Trigonal ZrTl3Cd3 from first principles

This crystal was modelled from ZrIn6 (Fm-3m; itself a constructed crystal) by replacing In by Tl, then making a 1 + 1 superlattice of Tl and Cd (111) planes.

Method
r2SCAN: meta-GGA DFT (our DFT code), gave the structure
HSE06: hybrid DFT (our DFT code), relaxed for itself
PBEsol: plane-wave DFT (our DFT code), relaxed for itself
PET-MAD-S 1.6: machine-learned potential, relaxed for itself

Computing times, on virtual CPUs of a shared AMD EPYC server
Method | k-points | One run
r2SCAN (our DFT code) | 8×8×8 | 72 s on 1 CPU
r2SCAN (VASP) | 8×8×8 | not given
PBEsol (our DFT code) | 8×8×8 | 59 s on 1 CPU
r2SCAN+rVV10+SOC (our DFT code) | 8×8×8 | 1.7 min on 4 CPUs
r2SCAN-L (VASP) | 8×8×8 | not given
HSE06 (our DFT code) | 8×8×8 | 42 s on 16 CPUs
PET-MAD-S 1.6 | n/a | under 1 s on 1 CPU
One run is the wall time to compute the 7-atom cell from scratch, at fixed geometry with those k-points, plus any analysis of its bands, orbitals and charges, which differs between methods.

HSE06 tends to make a metal's bands too wide and its moments too large, so a GGA is often nearer to measurement. The density of states is a broadened average over interpolated bands, and can be 20% or more from the value at the Fermi level itself.

Structure
The crystal is trigonal, R-3m (No. 166, hexagonal axes), with a = 6.244 Å, c = 15.793 Å. Its sites are Zr 3a (0, 0, 0); Cd 9d (0, 1/2, 1/2); Tl 9e (0, 1/2, 0).

Properties
Formation energy (eV/atom): r2SCAN gives −0.019, HSE06 gives −0.026, PBEsol gives −0.015, PET-MAD-S 1.6 gives −0.003
Volume per atom (Å³): r2SCAN gives 25.40, HSE06 gives 25.52, PBEsol gives 24.57, PET-MAD-S 1.6 gives 25.24
Bulk modulus (GPa): PET-MAD-S 1.6 gives 48
Density of states within 0.4 eV of E_F (states/eV per atom): r2SCAN gives 0.33, HSE06 gives 0.28, PBEsol gives 0.36

It has no band gap in r2SCAN, and the states at the Fermi level are mainly Zr d and Tl p. It has none in HSE06 either.

Stability
At 0 K, PET-MAD-S 1.6 finds no imaginary vibration in a supercell of 56 atoms.